Relaxed structures from a DFT study of these cases:
- an O vacancy with 2 La in place of Hf and Zr beside it near the interface of orthorhombic Hf0.5Zr0.5O2(100) on amorphous SiO2
- an O vacancy near the interface of orthorhombic Hf0.5Zr0.5O2(100) on amorphous SiO2

They can include metastable forms and reference structures, such as a clean host or a free molecule. Learned potentials proposed many of the starting structures, and made any amorphous part.

A periodic cell (Hf24La2O173Si37Zr24, charge +1, net moment 1 μB), relaxed in r2SCAN:
260
Lattice="11.3069 0 0 0.0483 11.343 0 0 0 25.8547" pbc="T T T"
O 2.816 5.997 0.029
O 11.168 10.279 0.033
O 6.745 1.105 0.12
O 0.343 6.791 0.241
O 4.698 7.798 0.237
O 9.316 1.929 0.293
O 7.16 8.844 0.265
O 2.436 10.867 0.318
O 4.875 4.205 0.365
Zr 9.093 4.162 0.944
Hf 1.056 4.981 0.943
Zr 2.422 1.874 0.968
Zr 4.609 5.935 1.24
Zr 11.315 8.603 1.173
Hf 5.907 2.849 1.319
Zr 6.865 10.763 1.26
Hf 10.479 0.639 1.43
Hf 8.221 7.447 1.375
Hf 3.643 9.566 1.355
O 1.948 8.467 1.724
O 8.812 10.769 1.698
O 4.27 1.633 1.76
O 10.899 3.746 1.838
O 6.547 6.284 1.809
O 7.68 3.386 2.405
O 2.016 3.47 2.413
O 0.955 1.133 2.463
O 9.912 7.979 2.534
O 5.373 10.178 2.464
O 3.176 5.657 2.584
O 8.862 5.681 2.574
O 6.517 1.101 2.699
O 11.059 10.272 2.672
O 4.169 8.014 2.756
O 0.682 6.225 2.889
O 5.281 4.089 2.969
O 7.503 8.717 2.967
O 3.038 10.781 3.001
O 9.804 1.66 3.094
Zr 0.263 2.916 3.628
Zr 7.045 5.19 3.639
Zr 2.405 7.38 3.621
Zr 4.686 0.631 3.67
Zr 9.282 9.749 3.716
Hf 7.978 1.888 4.002
Hf 3.428 4.157 3.986
Hf 10.289 6.377 4.015
Hf 5.691 8.656 4.021
Hf 1.251 10.96 3.999
O 3.48 2.066 4.402
O 1.264 8.866 4.448
O 10.335 4.313 4.497
O 5.839 6.598 4.468
O 8.098 11.167 4.485
O 0.512 1.359 5.045
O 7.308 3.636 5.038
O 5.065 10.422 5.037
O 2.765 5.893 5.083
O 9.59 8.172 5.054
O 1.676 3.643 5.193
O 8.479 5.911 5.227
O 6.186 1.375 5.251
O 3.988 8.151 5.326
O 10.749 10.461 5.262
O 9.172 2.082 5.748
O 4.687 4.329 5.672
O 0.196 6.605 5.695
O 6.997 8.899 5.68
O 2.472 11.146 5.703
Zr 2.321 1.887 6.282
Zr 9.121 4.163 6.305
Zr 4.585 6.412 6.3
Zr 0.084 8.724 6.288
Zr 6.883 10.976 6.289
Hf 10.379 0.705 6.638
Hf 5.888 2.959 6.617
Hf 8.141 7.527 6.627
Hf 3.648 9.759 6.64
Hf 1.362 5.218 6.652
O 4.179 1.781 7.063
O 6.442 6.346 7.11
O 1.935 8.593 7.098
O 8.713 10.882 7.135
O 10.959 4.056 7.169
O 0.845 1.233 7.646
O 5.427 10.289 7.63
O 7.653 3.517 7.711
O 3.143 5.75 7.68
O 9.921 8.057 7.651
O 2.043 3.47 7.842
O 6.542 1.253 7.879
O 8.809 5.775 7.858
O 4.267 8.07 7.93
O 11.07 10.327 7.855
O 5.286 4.083 8.334
O 9.775 1.816 8.427
O 0.761 6.329 8.368
O 7.517 8.595 8.367
O 3.035 10.875 8.399
Zr 4.785 0.674 8.886
Zr 0.247 2.924 8.938
Zr 6.955 5.325 8.906
Zr 2.491 7.56 8.9
Zr 9.247 9.874 8.97
Hf 3.493 4.143 9.246
Hf 10.199 6.587 9.191
Hf 7.934 1.976 9.326
Hf 5.7 8.751 9.342
Hf 1.177 10.946 9.277
O 1.157 8.838 9.625
O 3.66 2.118 9.721
O 5.644 6.628 9.742
O 8.069 11.293 9.821
O 10.48 4.498 9.933
O 5.159 10.541 10.23
O 0.638 1.373 10.256
O 2.753 5.94 10.254
O 9.571 8.281 10.268
O 1.676 3.688 10.407
O 7.252 3.839 10.397
O 8.437 6.065 10.41
O 10.689 10.529 10.44
O 6.18 1.552 10.602
O 3.938 8.27 10.689
O 11.261 6.718 11.026
O 6.956 8.905 11.013
O 9.047 2.363 11.073
O 4.599 4.318 11.09
O 2.12 10.704 11.234
Zr 9.049 4.358 11.455
Hf 1.157 5.288 11.452
Zr 4.423 6.441 11.517
Zr 0.16 8.843 11.49
Zr 6.785 10.951 11.649
La 2.539 1.663 11.659
Hf 8.213 7.6 11.908
Hf 5.973 3.035 12.034
La 10.211 0.764 12.207
O 6.387 6.291 12.188
O 1.809 8.233 12.326
O 11.022 4.015 12.533
Hf 3.288 9.556 12.532
O 8.479 10.913 12.543
O 9.904 8.21 12.895
O 2.43 5.744 12.95
O 8.826 5.764 13.038
O 6.056 1.166 13.078
O 7.527 3.709 13.243
O 5.388 10.138 13.174
O 11.187 10.248 13.225
O 3.48 0.353 13.279
O 4.413 3.077 13.379
O 4.556 7.42 13.394
O 1.87 3.093 13.573
Si 6.111 7.042 13.667
O 7.284 8.11 13.664
Si 4.977 0.226 13.896
Si 0.382 3.678 13.968
Si 10.376 9.166 14.126
Si 7.889 5.037 14.18
Si 3.279 3.27 14.472
O 2.716 9.498 14.45
O 10.938 2.361 14.561
Si 2.191 5.785 14.589
O 0.693 5.057 14.741
O 6.529 5.809 14.676
O 0.22 8.415 14.969
O 3.264 4.719 15.168
O 9.201 9.561 15.17
Si 1.776 8.637 15.397
O 5.034 0.491 15.52
O 8.809 4.868 15.507
O 2.317 7.099 15.469
O 3.054 2.124 15.58
O 0.322 0.152 15.983
Si 11.029 1.643 16.055
O 9.493 1.527 16.511
Si 4.312 1.624 16.458
O 9.385 7.302 16.499
O 5.212 2.987 16.588
Si 9.119 8.902 16.66
Si 9.395 5.718 16.786
O 1.636 9.361 16.869
O 0.558 2.668 16.988
O 10.823 5.05 17.146
Si 0.445 10.399 17.218
O 7.604 3.02 17.449
O 7.688 9.145 17.424
O 10.331 9.633 17.475
Si 6.122 3.491 17.828
Si 8.802 2.062 17.872
O 3.839 1.235 17.966
Si 11.183 3.737 18.021
O 6.098 5.074 18.189
O 8.623 5.464 18.163
O 0.706 11.317 18.533
O 8.265 0.79 18.681
O 9.918 2.937 18.667
Si 7.043 8.88 18.91
Si 7.326 5.756 19.043
O 5.657 2.671 19.139
O 0.859 4.177 19.202
O 5.441 9.047 19.221
O 7.289 7.335 19.265
Si 4.355 1.764 19.431
O 1.303 6.806 19.62
O 7.791 9.879 19.941
Si 0.313 10.875 20.044
Si 8.528 11.307 20.049
O 0.627 9.306 20.086
O 4.815 0.482 20.267
Si 1.164 5.325 20.276
O 3.36 2.604 20.417
O 10.074 11.089 20.356
O 7.479 5.042 20.478
O 3.107 8.596 20.453
Si 1.571 8.111 20.552
Si 4.702 8.737 20.647
O 2.573 5.017 20.976
O 1.075 0.4 21.119
O 7.912 0.868 21.236
O 5.062 4.419 21.207
O 5.284 7.396 21.349
Si 3.582 3.869 21.445
O 0.049 5.415 21.468
Si 6.568 4.591 21.73
Si 4.722 0.089 21.836
O 5.023 9.849 21.786
O 1.087 7.744 22.068
O 7.13 3.198 22.287
O 3.29 0.397 22.45
Si 7.237 1.608 22.466
Si 1.713 0.637 22.569
O 5.796 0.919 22.711
Si 0.369 6.418 22.709
O 6.524 5.731 22.893
Si 5.478 6.968 22.896
O 3.434 3.615 23.047
O 1.408 2.123 23.146
O 4.045 6.545 23.521
O 10.378 6.687 23.623
O 1.535 5.808 23.662
O 1.201 10.913 23.666
O 8.175 1.415 23.779
O 6.045 8.186 23.818
Si 2.516 2.834 24.138
Si 2.705 6.639 24.408
O 2.287 8.219 24.731
O 3.309 1.725 24.988
Si 10.174 6.454 25.236
Si 7.957 1.939 25.268
Si 5.75 8.732 25.296
Si 1.116 11.104 25.253
O 1.87 3.58 25.492
O 10.665 4.803 25.516
O 7.441 3.439 25.61
O 5.157 10.194 25.699
O 0.599 1.233 25.787
O 8.627 5.931 25.802
O 9.684 8.011 25.821

A periodic cell (Hf24La2O173Si37Zr24, charge +2), relaxed in r2SCAN:
260
Lattice="11.3069 0 0 0.0483 11.343 0 0 0 25.8547" pbc="T T T"
O 11.175 10.286 0.03
O 6.728 1.091 0.135
O 2.855 6.012 0.135
O 4.932 7.674 0.233
O 9.306 1.916 0.32
O 0.331 6.788 0.287
O 7.257 8.864 0.261
O 4.87 4.132 0.373
O 2.434 10.927 0.366
Zr 2.418 1.853 0.937
Zr 9.102 4.145 0.94
Hf 1.083 4.975 0.893
Hf 3.547 9.302 1.016
Zr 11.28 8.613 1.169
Hf 5.914 2.802 1.331
Zr 4.633 5.848 1.268
Zr 6.823 10.725 1.252
Hf 10.469 0.623 1.429
Hf 8.222 7.422 1.386
O 8.79 10.761 1.737
O 4.254 1.624 1.763
O 10.904 3.743 1.836
O 6.582 6.223 1.844
O 1.852 8.475 1.86
O 7.678 3.362 2.422
O 2.023 3.451 2.404
O 5.316 10.135 2.404
O 0.928 1.129 2.463
O 9.894 7.963 2.547
O 3.197 5.638 2.646
O 8.882 5.647 2.595
O 6.495 1.061 2.717
O 4.148 7.975 2.669
O 11.038 10.259 2.688
O 0.688 6.189 2.946
O 5.276 4.073 2.979
O 7.472 8.696 2.979
O 9.79 1.649 3.111
O 3.005 10.778 3.052
Zr 4.602 0.556 3.6
Zr 0.257 2.895 3.598
Zr 7.043 5.166 3.632
Zr 2.4 7.377 3.597
Zr 9.253 9.74 3.701
Hf 7.951 1.858 3.993
Hf 3.412 4.13 3.985
Hf 10.292 6.354 4.007
Hf 5.632 8.646 3.958
Hf 1.252 10.928 3.98
O 3.469 2.035 4.432
O 10.326 4.29 4.526
O 5.805 6.581 4.468
O 1.237 8.84 4.511
O 8.08 11.144 4.518
O 0.505 1.334 5.056
O 7.297 3.607 5.055
O 2.74 5.869 5.111
O 9.566 8.151 5.061
O 5.049 10.395 5.054
O 1.652 3.623 5.192
O 8.449 5.892 5.241
O 6.179 1.35 5.281
O 3.942 8.138 5.302
O 10.702 10.441 5.283
O 4.673 4.305 5.693
O 0.151 6.584 5.746
O 6.953 8.873 5.692
O 2.441 11.116 5.748
O 9.16 2.064 5.767
Zr 2.32 1.859 6.248
Zr 9.113 4.142 6.281
Zr 4.569 6.391 6.256
Zr 0.06 8.708 6.265
Zr 6.849 10.95 6.265
Hf 10.366 0.685 6.609
Hf 5.882 2.926 6.605
Hf 1.351 5.195 6.62
Hf 8.119 7.507 6.59
Hf 3.634 9.738 6.636
O 4.17 1.749 7.103
O 6.421 6.334 7.125
O 10.936 4.044 7.21
O 1.905 8.6 7.153
O 8.681 10.873 7.152
O 0.826 1.219 7.665
O 7.645 3.5 7.729
O 3.118 5.739 7.676
O 9.879 8.06 7.667
O 5.413 10.265 7.71
O 2.037 3.446 7.813
O 6.516 1.237 7.911
O 8.806 5.762 7.874
O 4.247 8.048 7.945
O 11.049 10.308 7.888
O 5.29 4.082 8.347
O 9.755 1.795 8.445
O 0.742 6.336 8.397
O 7.489 8.575 8.4
O 3.025 10.873 8.41
Zr 4.751 0.664 8.894
Zr 0.233 2.905 8.904
Zr 6.945 5.313 8.877
Zr 2.451 7.54 8.877
Zr 9.202 9.874 8.925
Hf 3.475 4.142 9.183
Hf 10.177 6.608 9.183
Hf 1.167 10.994 9.244
Hf 7.916 1.973 9.304
Hf 5.686 8.726 9.331
O 3.654 2.115 9.708
O 5.655 6.643 9.779
O 1.225 8.887 9.767
O 7.999 11.257 9.83
O 10.561 4.571 10.022
O 2.755 5.907 10.233
O 0.605 1.379 10.286
O 1.677 3.66 10.336
O 9.552 8.301 10.282
O 7.248 3.827 10.411
O 8.445 6.054 10.411
O 4.964 10.512 10.429
O 10.652 10.553 10.47
O 6.166 1.536 10.629
O 3.871 8.214 10.707
O 0.061 6.864 11.033
O 6.903 8.927 11.043
O 9.066 2.35 11.055
O 4.567 4.274 11.102
O 2.201 10.836 11.152
Hf 1.063 5.251 11.329
Zr 9.03 4.347 11.467
Zr 4.408 6.343 11.53
Zr 11.325 8.933 11.454
La 2.543 1.779 11.646
Zr 6.854 10.991 11.657
Hf 8.117 7.556 11.887
Hf 5.999 3.037 12.046
Hf 3.609 9.788 12.072
O 6.385 6.157 12.202
La 10.248 0.859 12.28
O 11.025 4.027 12.535
O 8.516 10.984 12.588
O 1.97 8.546 12.691
O 2.314 5.81 12.849
O 9.779 8.239 12.837
O 8.849 5.749 13.042
O 6.122 1.185 13.108
O 3.542 0.378 13.217
O 7.614 3.659 13.248
O 5.419 10.161 13.203
O 11.114 10.219 13.22
O 4.425 3.063 13.39
O 4.547 7.22 13.442
O 1.863 3.135 13.594
Si 6.104 6.886 13.701
O 7.218 8.018 13.662
Si 5.014 0.276 13.905
O 2.3 9.38 13.883
Si 0.379 3.741 13.984
Si 10.226 9.159 14.089
Si 7.969 4.98 14.206
Si 3.288 3.3 14.475
Si 2.189 5.816 14.494
O 10.894 2.462 14.588
O 6.583 5.69 14.713
O 0.702 5.114 14.752
O 0.063 8.296 14.871
O 3.294 4.792 15.075
Si 1.596 8.588 15.216
O 9.109 9.555 15.173
O 2.326 7.17 15.331
O 5.005 0.531 15.522
O 8.919 4.865 15.512
O 3.037 2.173 15.592
O 0.304 0.263 15.889
Si 10.992 1.738 16.076
O 9.471 1.553 16.538
Si 4.294 1.669 16.479
O 9.398 7.318 16.533
O 1.689 9.52 16.525
O 5.174 3.041 16.602
Si 9.131 8.915 16.685
Si 9.426 5.733 16.823
O 0.531 2.722 17.035
Si 0.49 10.495 17.091
O 10.858 5.105 17.233
O 7.573 3.052 17.419
O 10.425 9.658 17.362
O 7.739 9.174 17.488
Si 6.101 3.521 17.849
Si 8.758 2.097 17.89
O 3.825 1.24 17.966
Si 11.165 3.771 18.105
O 6.08 5.094 18.246
O 8.594 5.454 18.151
O 0.779 0.007 18.419
O 8.196 0.832 18.694
O 9.872 2.969 18.689
Si 7.077 8.883 18.972
O 5.66 2.649 19.129
Si 7.334 5.761 19.083
O 0.809 4.16 19.324
O 7.355 7.341 19.308
O 5.471 9.012 19.256
Si 4.359 1.744 19.44
O 1.289 6.783 19.638
O 0.696 9.312 19.865
Si 0.392 10.881 19.929
O 7.818 9.903 19.983
Si 8.571 11.327 20.033
O 4.822 0.446 20.246
O 10.143 11.113 20.156
O 3.364 2.581 20.422
Si 1.21 5.327 20.355
O 7.512 5.036 20.506
Si 1.558 8.132 20.505
O 3.116 8.563 20.451
Si 4.708 8.691 20.675
O 2.683 5.042 20.915
O 1.125 0.331 21.08
O 5.124 4.319 21.215
O 8.064 0.863 21.279
Si 3.618 3.856 21.438
O 5.279 7.346 21.375
O 0.212 5.432 21.634
Si 4.749 0.061 21.823
Si 6.611 4.555 21.76
O 5.033 9.818 21.795
O 0.954 7.912 21.995
O 7.22 3.175 22.304
O 3.323 0.392 22.442
Si 1.74 0.608 22.543
Si 7.303 1.583 22.473
O 5.852 0.899 22.651
Si 0.421 6.582 22.776
O 6.514 5.68 22.924
Si 5.507 6.952 22.936
O 3.406 3.649 23.034
O 1.421 2.1 23.095
O 10.377 6.732 23.643
O 4.101 6.662 23.663
O 1.224 10.909 23.662
O 8.19 1.366 23.814
O 1.609 6.238 23.804
O 6.217 8.161 23.774
Si 2.504 2.831 24.104
Si 2.815 6.947 24.635
O 3.298 1.727 24.962
O 2.657 8.479 25.136
Si 10.177 6.451 25.243
Si 5.886 8.681 25.248
Si 1.129 11.109 25.247
Si 7.951 1.916 25.287
O 1.85 3.586 25.443
O 10.67 4.8 25.499
O 7.443 3.421 25.621
O 5.208 10.112 25.606
O 0.585 1.236 25.775
O 8.63 5.917 25.817
O 9.677 8 25.832

A periodic cell (Hf24La2O173Si37Zr24, charge -2), relaxed in r2SCAN:
260
Lattice="11.3069 0 0 0.0483 11.343 0 0 0 25.8547" pbc="T T T"
O 11.188 10.293 0.026
O 6.735 1.097 0.131
O 2.879 6.033 0.149
O 4.945 7.676 0.218
O 7.269 8.876 0.229
O 9.315 1.917 0.266
O 0.356 6.821 0.29
O 4.891 4.162 0.36
O 2.446 10.95 0.358
Zr 9.112 4.164 0.944
Zr 2.414 1.878 0.955
Hf 1.098 5.016 0.961
Hf 3.564 9.346 1.074
Zr 11.299 8.635 1.197
Hf 5.909 2.822 1.338
Zr 4.649 5.866 1.3
Zr 6.842 10.731 1.267
Hf 10.465 0.648 1.437
Hf 8.231 7.439 1.393
O 4.256 1.635 1.739
O 8.804 10.781 1.713
O 10.915 3.722 1.808
O 6.604 6.235 1.829
O 1.871 8.475 1.853
O 0.943 1.13 2.445
O 7.687 3.361 2.404
O 2.022 3.456 2.401
O 5.314 10.122 2.376
O 3.185 5.627 2.642
O 8.899 5.653 2.561
O 4.162 7.954 2.646
O 9.909 7.968 2.554
O 6.485 1.063 2.709
O 11.039 10.277 2.674
O 0.69 6.165 2.905
O 7.483 8.73 2.93
O 5.281 4.092 2.952
O 3.011 10.757 2.996
O 9.788 1.659 3.089
Zr 4.604 0.556 3.616
Zr 0.26 2.898 3.621
Zr 7.068 5.168 3.649
Zr 2.43 7.378 3.631
Zr 9.282 9.741 3.735
Hf 7.948 1.859 4.014
Hf 3.422 4.128 4.01
Hf 10.306 6.348 4.022
Hf 5.657 8.64 3.959
Hf 1.261 10.93 3.984
O 3.478 2.036 4.392
O 5.82 6.578 4.426
O 10.324 4.282 4.486
O 1.236 8.838 4.466
O 8.092 11.146 4.488
O 0.506 1.334 5.021
O 7.294 3.608 5.036
O 5.064 10.386 5.005
O 2.748 5.865 5.109
O 9.577 8.147 5.055
O 1.673 3.61 5.189
O 8.475 5.883 5.201
O 3.949 8.128 5.24
O 6.192 1.344 5.278
O 10.724 10.44 5.261
O 6.976 8.86 5.639
O 9.159 2.054 5.744
O 4.688 4.305 5.662
O 0.18 6.568 5.698
O 2.47 11.123 5.691
Zr 2.298 1.858 6.29
Zr 9.111 4.135 6.314
Zr 4.577 6.398 6.284
Zr 0.081 8.695 6.294
Zr 6.866 10.943 6.284
Hf 10.366 0.687 6.648
Hf 5.862 2.932 6.638
Hf 8.134 7.495 6.613
Hf 3.64 9.728 6.619
Hf 1.355 5.183 6.662
O 4.163 1.748 7.061
O 10.95 4.002 7.134
O 6.438 6.301 7.059
O 1.939 8.568 7.085
O 8.696 10.851 7.143
O 0.831 1.202 7.609
O 5.414 10.269 7.617
O 7.632 3.487 7.701
O 3.147 5.714 7.68
O 9.918 8.008 7.654
O 8.791 5.756 7.828
O 4.285 8.024 7.841
O 11.067 10.28 7.819
O 6.534 1.217 7.91
O 2.015 3.451 7.863
O 5.238 4.047 8.334
O 0.749 6.267 8.34
O 7.515 8.583 8.326
O 9.75 1.777 8.442
O 3.045 10.835 8.363
Zr 4.76 0.683 8.907
Zr 6.941 5.294 8.904
Zr 2.527 7.473 8.903
Zr 9.248 9.793 8.935
Zr 0.225 2.935 8.981
Hf 10.215 6.476 9.214
Hf 1.205 10.861 9.237
Hf 7.909 1.984 9.349
Hf 3.431 4.136 9.309
Hf 5.683 8.735 9.3
O 1.174 8.729 9.594
O 3.584 2.098 9.714
O 5.647 6.62 9.666
O 10.233 4.374 9.781
O 8.175 11.289 9.897
O 0.612 1.283 10.147
O 5.14 10.515 10.216
O 2.742 5.919 10.285
O 9.6 8.198 10.268
O 10.745 10.351 10.341
O 7.195 3.83 10.377
O 8.398 6.057 10.412
O 1.558 3.743 10.512
O 6.133 1.523 10.579
O 3.922 8.264 10.558
O 11.31 6.558 11.032
O 6.94 8.884 10.95
O 4.612 4.305 11.056
O 8.883 2.341 11.179
O 2.127 10.613 11.177
Zr 9.022 4.346 11.483
Zr 4.421 6.473 11.48
Zr 0.235 8.701 11.474
Zr 6.751 10.921 11.643
La 2.403 1.639 11.654
La 10.06 0.524 11.902
Hf 1.231 5.316 11.925
Hf 8.247 7.62 11.891
Hf 5.918 3.05 12.034
O 6.362 6.392 12.169
O 1.903 8.126 12.322
O 10.855 4.035 12.507
Hf 3.339 9.557 12.516
O 8.368 10.683 12.602
O 3.058 5.755 12.918
O 9.978 8.126 12.909
O 8.738 5.82 13.029
O 6.075 1.216 13.08
O 11.222 10.186 13.129
O 3.489 0.403 13.202
O 5.386 10.209 13.2
Si 0.22 2.75 13.319
O 7.395 3.803 13.266
O 4.602 7.733 13.267
O 4.386 3.158 13.44
O 1.82 3.361 13.385
Si 6.096 7.214 13.607
O 7.33 8.201 13.636
Si 4.957 0.316 13.867
O 0.846 5.854 13.882
Si 10.439 9.145 14.092
Si 7.771 5.143 14.161
Si 3.136 3.428 14.402
Si 2.339 6.042 14.419
O 2.68 9.664 14.389
O 6.424 5.969 14.645
O 11.006 2.655 14.853
O 0.287 8.501 15.022
O 9.263 9.558 15.144
O 3.008 4.796 15.24
O 2.562 7.285 15.423
Si 1.851 8.746 15.384
O 4.942 0.608 15.49
O 2.914 2.228 15.483
O 8.653 4.977 15.515
O 0.385 0.244 15.991
Si 11.09 1.737 16.163
Si 4.177 1.756 16.369
O 5.097 3.107 16.536
O 9.471 7.335 16.531
O 9.545 1.514 16.612
Si 9.198 8.935 16.641
Si 9.396 5.739 16.74
O 1.726 9.458 16.868
O 10.804 4.987 17.039
Si 0.509 10.475 17.193
O 0.576 2.615 17.28
O 7.535 3.024 17.341
O 7.753 9.168 17.409
O 10.393 9.697 17.457
Si 6.072 3.541 17.747
O 3.731 1.35 17.89
Si 8.742 2.115 17.865
Si 11.109 3.782 18.091
O 6.117 5.118 18.142
O 8.661 5.505 18.154
O 0.727 0.035 18.522
O 8.127 0.884 18.698
O 9.781 3.043 18.707
Si 7.069 8.902 18.877
Si 7.345 5.781 19.004
O 5.597 2.725 19.062
O 7.299 7.36 19.248
O 5.462 9.064 19.191
O 0.677 4.325 19.314
Si 4.285 1.829 19.352
O 1.283 6.904 19.675
O 7.803 9.906 19.915
Si 8.442 0.017 20.015
Si 0.302 10.959 20.006
O 0.593 9.389 20.055
O 4.742 0.53 20.175
O 10.055 11.2 20.236
O 3.313 2.654 20.377
O 7.473 5.072 20.444
Si 1.163 5.434 20.352
O 3.103 8.712 20.428
Si 1.562 8.235 20.563
Si 4.708 8.79 20.623
O 2.633 5.094 20.896
O 1.007 0.463 21.135
O 5.078 4.379 21.186
O 7.901 0.847 21.265
Si 3.571 3.907 21.413
O 5.231 7.439 21.351
O 0.19 5.527 21.649
Si 6.574 4.616 21.703
O 5.076 9.928 21.723
Si 4.692 0.156 21.754
O 1.064 7.95 22.08
O 7.198 3.242 22.253
O 3.256 0.408 22.379
Si 7.218 1.65 22.45
Si 1.69 0.675 22.569
O 5.728 1.05 22.614
Si 0.459 6.628 22.823
O 6.498 5.756 22.852
Si 5.477 7.02 22.904
O 3.38 3.683 23.01
O 1.397 2.164 23.132
O 4.09 6.688 23.639
O 10.405 6.794 23.667
O 6.185 8.221 23.747
O 1.208 10.948 23.669
O 8.114 1.413 23.777
O 1.629 6.222 23.839
Si 2.506 2.879 24.128
Si 2.83 6.971 24.662
O 3.303 1.754 24.945
O 2.671 8.505 25.131
Si 5.88 8.703 25.248
Si 7.938 1.935 25.278
Si 10.199 6.479 25.267
Si 1.134 11.128 25.262
O 1.871 3.621 25.47
O 10.692 4.836 25.514
O 7.446 3.44 25.61
O 5.207 10.132 25.606
O 0.589 1.257 25.769
O 8.644 5.938 25.796
O 9.693 8.023 25.849
